Relaxed surfaces of NbS2 (R3m)

Miller indices refer to the conventional cell with roughly a = 3.4 Å, c = 19.1 Å. A slab's termination, or an adsorbate's site, needn't be the most stable one. Unless it was free, the lattice is the bulk crystal's, which may come from another functional.

A (0001) slab (2 Nb and 4 S atoms), relaxed in RPBE with the first 2 atoms held:
6
Lattice="3.3191 0 0 -1.6596 2.8745 0 0 0 23.9166" pbc="T T F"
S 0 0 10.525
S 0 1.916 13.392
S 0 0 7.357
Nb 0 1.916 8.94
Nb 1.66 0.958 14.974
S 0 1.916 16.561

A (0001) slab (2 Nb and 4 S atoms), relaxed in RPBE with the first 3 atoms held:
6
Lattice="3.3191 0 0 -1.6596 2.8745 0 0 0 23.9166" pbc="T T F"
S 0 0 6.107
Nb 0 1.916 7.69
S 0 0 9.275
S 0 1.916 14.05
Nb 1.66 0.958 15.632
S 0 1.916 17.214

A (0001) slab with H added as an adsorbate (1 H, 6 Nb and 12 S atoms), relaxed in RPBE with the first 9 atoms held:
19
Lattice="0 5.7489 0 -4.9787 2.8745 0 0 0 23.9166" pbc="T T F"
S 0 0 6.107
S -1.66 2.874 6.107
S -3.319 5.749 6.107
Nb -3.319 1.916 7.69
Nb 0 1.916 7.69
Nb -1.66 4.791 7.69
S 0 0 9.275
S -1.66 2.874 9.275
S -3.319 5.749 9.275
S -3.342 1.929 13.984
S -1.682 4.804 13.984
S -0.022 1.929 14.101
Nb -3.281 3.811 15.575
Nb -0.023 3.915 15.576
Nb -1.742 6.686 15.576
S -0.022 1.929 17.083
S -3.341 1.929 17.186
S -1.682 4.803 17.186
H -0.022 1.929 18.441

A (0001) slab (6 Nb and 12 S atoms), relaxed in RPBE with the first 9 atoms held:
18
Lattice="0 5.7489 0 -4.9787 2.8745 0 0 0 23.9166" pbc="T T F"
S -3.319 1.916 6.106
S 0 1.916 6.106
S -1.66 4.791 6.106
Nb -1.66 0.958 7.693
Nb -3.319 3.833 7.693
Nb 0 3.833 7.693
S -3.319 1.916 9.275
S 0 1.916 9.275
S -1.66 4.791 9.275
S 0 0.032 14.19
S -1.66 2.906 14.19
S -3.319 5.781 14.19
Nb -3.319 1.948 15.77
Nb 0 1.948 15.77
Nb -1.66 4.822 15.77
S 0 0.032 17.351
S -1.66 2.906 17.351
S -3.319 5.78 17.351

A (0001) slab with N added as an adsorbate (1 N, 6 Nb and 12 S atoms), relaxed in RPBE with the first 9 atoms held:
19
Lattice="0 5.7489 0 -4.9787 2.8745 0 0 0 23.9166" pbc="T T F"
S 0 0 6.107
S -1.66 2.874 6.107
S -3.319 5.749 6.107
Nb -3.319 1.916 7.69
Nb 0 1.916 7.69
Nb -1.66 4.791 7.69
S 0 0 9.275
S -1.66 2.874 9.275
S -3.319 5.749 9.275
S -3.453 1.996 14.144
S -0.179 2.02 14.147
S -1.796 4.867 14.144
Nb -3.468 3.919 15.714
Nb -0.146 3.925 15.734
Nb -1.813 6.787 15.734
S -0.254 2.063 17.302
S -3.358 2.006 17.453
S -1.757 4.779 17.453
N -3.221 3.776 17.857

A (0001) slab with N added as an adsorbate (1 N, 6 Nb and 12 S atoms), relaxed in RPBE with the first 9 atoms held:
19
Lattice="0 5.7489 0 -4.9787 2.8745 0 0 0 23.9166" pbc="T T F"
S -3.319 1.916 6.106
S 0 1.916 6.106
S -1.66 4.791 6.106
Nb -1.66 0.958 7.693
Nb -3.319 3.833 7.693
Nb 0 3.833 7.693
S -3.319 1.916 9.275
S 0 1.916 9.275
S -1.66 4.791 9.275
S -1.704 2.849 14.002
S -3.363 5.724 14.002
S -0.044 5.723 14.165
Nb -0.045 1.97 15.628
Nb -1.773 4.725 15.628
Nb -3.295 7.6 15.628
S -1.704 2.849 17.224
S -3.364 5.723 17.224
S -0.045 5.723 17.202
N -0.045 5.723 18.729

A (0001) slab with N added as an adsorbate (1 N, 6 Nb and 12 S atoms), relaxed in RPBE with the first 9 atoms held:
19
Lattice="0 5.7489 0 -4.9787 2.8745 0 0 0 23.9166" pbc="T T F"
S -3.319 1.916 6.106
S 0 1.916 6.106
S -1.66 4.791 6.106
Nb -1.66 0.958 7.693
Nb -3.319 3.833 7.693
Nb 0 3.833 7.693
S -3.319 1.916 9.275
S 0 1.916 9.275
S -1.66 4.791 9.275
S -4.918 2.839 13.988
S -1.66 2.945 13.988
S -3.38 5.714 13.988
N -1.66 0.958 15.655
Nb -3.406 1.967 15.661
Nb -1.66 4.69 15.661
Nb -4.891 4.841 15.661
S -4.92 2.84 17.335
S -1.66 2.943 17.335
S -3.378 5.715 17.335

A (0001) slab with S added as an adsorbate (6 Nb and 13 S atoms), relaxed in RPBE with the first 9 atoms held:
19
Lattice="0 5.7489 0 -4.9787 2.8745 0 0 0 23.9166" pbc="T T F"
S 0 0 6.107
S -1.66 2.874 6.107
S -3.319 5.749 6.107
Nb -3.319 1.916 7.69
Nb 0 1.916 7.69
Nb -1.66 4.791 7.69
S 0 0 9.275
S -1.66 2.874 9.275
S -3.319 5.749 9.275
S -0.007 1.92 14.17
S -1.666 4.795 14.17
S -3.326 1.92 14.291
Nb -1.612 0.931 15.774
Nb -0.061 3.805 15.773
Nb -3.326 3.899 15.773
S -3.326 1.92 17.331
S -0.006 1.92 17.371
S -1.666 4.794 17.371
S -3.325 1.92 19.295

A (0001) slab with H added as an adsorbate (1 H, 8 Nb and 16 S atoms), relaxed in RPBE with the first 12 atoms held:
25
Lattice="6.6383 0 0 -3.3191 5.7489 0 0 0 23.9166" pbc="T T F"
S 0 1.916 6.106
S 3.319 1.916 6.106
S -1.66 4.791 6.106
S 1.66 4.791 6.106
Nb 1.66 0.958 7.693
Nb 4.979 0.958 7.693
Nb 0 3.833 7.693
Nb 3.319 3.833 7.693
S 0 1.916 9.275
S 3.319 1.916 9.275
S -1.66 4.791 9.275
S 1.66 4.791 9.275
S 3.48 0.105 13.995
S -1.51 2.961 13.994
S 1.831 2.961 13.995
S 0.16 0.093 14.154
Nb 3.48 2.009 15.584
Nb 0.161 2.127 15.601
Nb -1.397 4.825 15.601
Nb 1.718 4.825 15.601
S 0.16 0.093 17.06
S 3.48 0.108 17.212
S -1.512 2.96 17.212
S 1.833 2.959 17.212
H 0.16 0.092 18.42

A (0001) slab with H added as an adsorbate (1 H, 8 Nb and 16 S atoms), relaxed in RPBE with the first 12 atoms held:
25
Lattice="6.6383 0 0 -3.3191 5.7489 0 0 0 23.9166" pbc="T T F"
S 0 1.916 6.106
S 3.319 1.916 6.106
S -1.66 4.791 6.106
S 1.66 4.791 6.106
Nb 1.66 0.958 7.693
Nb 4.979 0.958 7.693
Nb 0 3.833 7.693
Nb 3.319 3.833 7.693
S 0 1.916 9.275
S 3.319 1.916 9.275
S -1.66 4.791 9.275
S 1.66 4.791 9.275
S -1.66 2.874 14.121
S 1.66 2.91 14.077
S 0.031 5.731 14.077
S 3.289 5.731 14.077
H 1.66 0.958 15.686
Nb 0.031 1.898 15.686
Nb 3.288 1.898 15.686
Nb -1.66 4.827 15.686
Nb 1.66 4.791 15.685
S -1.66 2.874 17.25
S 1.66 2.91 17.294
S 0.031 5.731 17.294
S 3.288 5.731 17.294

A (0001) slab with N added as an adsorbate (1 N, 8 Nb and 16 S atoms), relaxed in RPBE with the first 12 atoms held:
25
Lattice="6.6383 0 0 -3.3191 5.7489 0 0 0 23.9166" pbc="T T F"
S 0 0 6.107
S 3.319 0 6.107
S -1.66 2.874 6.107
S 1.66 2.874 6.107
Nb 0 1.916 7.69
Nb 3.319 1.916 7.69
Nb -1.66 4.791 7.69
Nb 1.66 4.791 7.69
S 0 0 9.275
S 3.319 0 9.275
S -1.66 2.874 9.275
S 1.66 2.874 9.275
S -0.254 1.78 14.149
S -1.905 4.639 14.149
S 1.439 4.663 14.128
S 3.103 1.792 14.159
Nb 1.427 0.824 15.677
Nb 4.745 0.768 15.747
Nb -0.193 3.721 15.732
Nb 3.037 3.725 15.747
S -0.279 1.835 17.352
S 3.062 1.768 17.444
S -1.869 4.59 17.352
S 1.423 4.654 17.354
N 1.51 0.872 17.799

A (0001) slab with N added as an adsorbate (1 N, 8 Nb and 16 S atoms), relaxed in RPBE with the first 12 atoms held:
25
Lattice="6.6383 0 0 -3.3191 5.7489 0 0 0 23.9166" pbc="T T F"
S 0 1.916 6.106
S 3.319 1.916 6.106
S -1.66 4.791 6.106
S 1.66 4.791 6.106
Nb 1.66 0.958 7.693
Nb 4.979 0.958 7.693
Nb 0 3.833 7.693
Nb 3.319 3.833 7.693
S 0 1.916 9.275
S 3.319 1.916 9.275
S -1.66 4.791 9.275
S 1.66 4.791 9.275
S 3.319 -0.001 14.139
S 1.671 2.811 14.184
S 4.967 2.811 14.184
S 3.319 5.682 14.158
Nb 0 1.851 15.722
Nb -1.61 4.768 15.736
Nb 1.61 4.768 15.736
Nb 3.319 1.816 15.782
S 3.319 5.519 17.31
S 0 5.714 17.366
S -1.579 2.905 17.46
S 1.579 2.905 17.46
N 0 2.083 17.854

A (0001) slab with N added as an adsorbate (1 N, 8 Nb and 16 S atoms), relaxed in RPBE with the first 12 atoms held:
25
Lattice="6.6383 0 0 -3.3191 5.7489 0 0 0 23.9166" pbc="T T F"
S 0 1.916 6.106
S 3.319 1.916 6.106
S -1.66 4.791 6.106
S 1.66 4.791 6.106
Nb 1.66 0.958 7.693
Nb 4.979 0.958 7.693
Nb 0 3.833 7.693
Nb 3.319 3.833 7.693
S 0 1.916 9.275
S 3.319 1.916 9.275
S -1.66 4.791 9.275
S 1.66 4.791 9.275
S -1.66 2.874 14.024
S 1.66 2.944 14.065
S 0.06 5.714 14.065
S 3.259 5.714 14.065
N 1.66 0.958 15.687
Nb -0.073 1.959 15.683
Nb 3.393 1.959 15.683
Nb -1.66 4.706 15.683
Nb 1.66 4.791 15.683
S -1.66 2.874 17.343
S 1.66 2.944 17.303
S 0.06 5.714 17.303
S 3.259 5.714 17.303

A (0001) slab (8 Nb and 16 S atoms), relaxed in RPBE with the first 12 atoms held:
24
Lattice="6.6383 0 0 -3.3191 5.7489 0 0 0 23.9166" pbc="T T F"
S 0 1.916 6.106
S 3.319 1.916 6.106
S -1.66 4.791 6.106
S 1.66 4.791 6.106
Nb 1.66 0.958 7.693
Nb 4.979 0.958 7.693
Nb 0 3.833 7.693
Nb 3.319 3.833 7.693
S 0 1.916 9.275
S 3.319 1.916 9.275
S -1.66 4.791 9.275
S 1.66 4.791 9.275
S 0 0.058 14.249
S 3.319 0.067 14.233
S -1.661 2.943 14.256
S 1.661 2.943 14.256
Nb 0 1.978 15.832
Nb 3.319 1.961 15.833
Nb -1.65 4.87 15.83
Nb 1.65 4.87 15.83
S 0 0.061 17.412
S 3.319 0.067 17.429
S -1.661 2.944 17.405
S 1.661 2.944 17.405

A (0001) slab with C added as an adsorbate (1 C, 6 Nb and 12 S atoms), relaxed in RPBE with the first 9 atoms held:
19
Lattice="0 5.7489 0 -4.9787 2.8745 0 0 0 23.9166" pbc="T T F"
S 0 0 6.107
S -1.66 2.874 6.107
S -3.319 5.749 6.107
Nb -3.319 1.916 7.69
Nb 0 1.916 7.69
Nb -1.66 4.791 7.69
S 0 0 9.275
S -1.66 2.874 9.275
S -3.319 5.749 9.275
S -3.376 1.949 14.075
S -1.664 4.734 14.076
S -4.932 4.823 14.076
Nb -1.665 0.961 15.514
Nb -3.324 3.835 15.721
Nb -0.005 3.835 15.721
S -3.236 1.868 17.393
S -0.091 1.868 17.393
S -1.664 4.894 17.393
C -1.664 0.961 17.657

A (0001) slab with OH added as an adsorbate (1 H, 6 Nb, 1 O and 12 S atoms), relaxed in RPBE with the first 9 atoms held:
20
Lattice="0 5.7489 0 -4.9787 2.8745 0 0 0 23.9166" pbc="T T F"
S 0 0 6.107
S -1.66 2.874 6.107
S -3.319 5.749 6.107
Nb -3.319 1.916 7.69
Nb 0 1.916 7.69
Nb -1.66 4.791 7.69
S 0 0 9.275
S -1.66 2.874 9.275
S -3.319 5.749 9.275
S -4.942 4.917 13.94
S -1.615 4.911 13.942
S -3.284 2.037 14.084
Nb -1.55 1.038 15.538
Nb -0.034 3.911 15.55
Nb -3.281 4.042 15.534
S -3.283 2.05 16.983
S -4.943 4.909 17.158
S -1.626 4.911 17.162
O -3.308 2.061 18.652
H -2.708 2.789 18.918

A (0001) slab (3 Nb and 6 S atoms), relaxed in r2SCAN+rVV10 with the first 3 atoms held:
9
Lattice="3.3369 0 0 -1.6684 2.8898 0 0 0 30.0975" pbc="T T F"
S 0 1.927 13.493
Nb 1.668 0.963 15.046
S 0 1.927 16.604
S 0 0 7.378
Nb 0 1.927 8.934
S 0 0 10.487
S 1.668 0.963 19.609
Nb 0 0 21.159
S 1.668 0.963 22.718
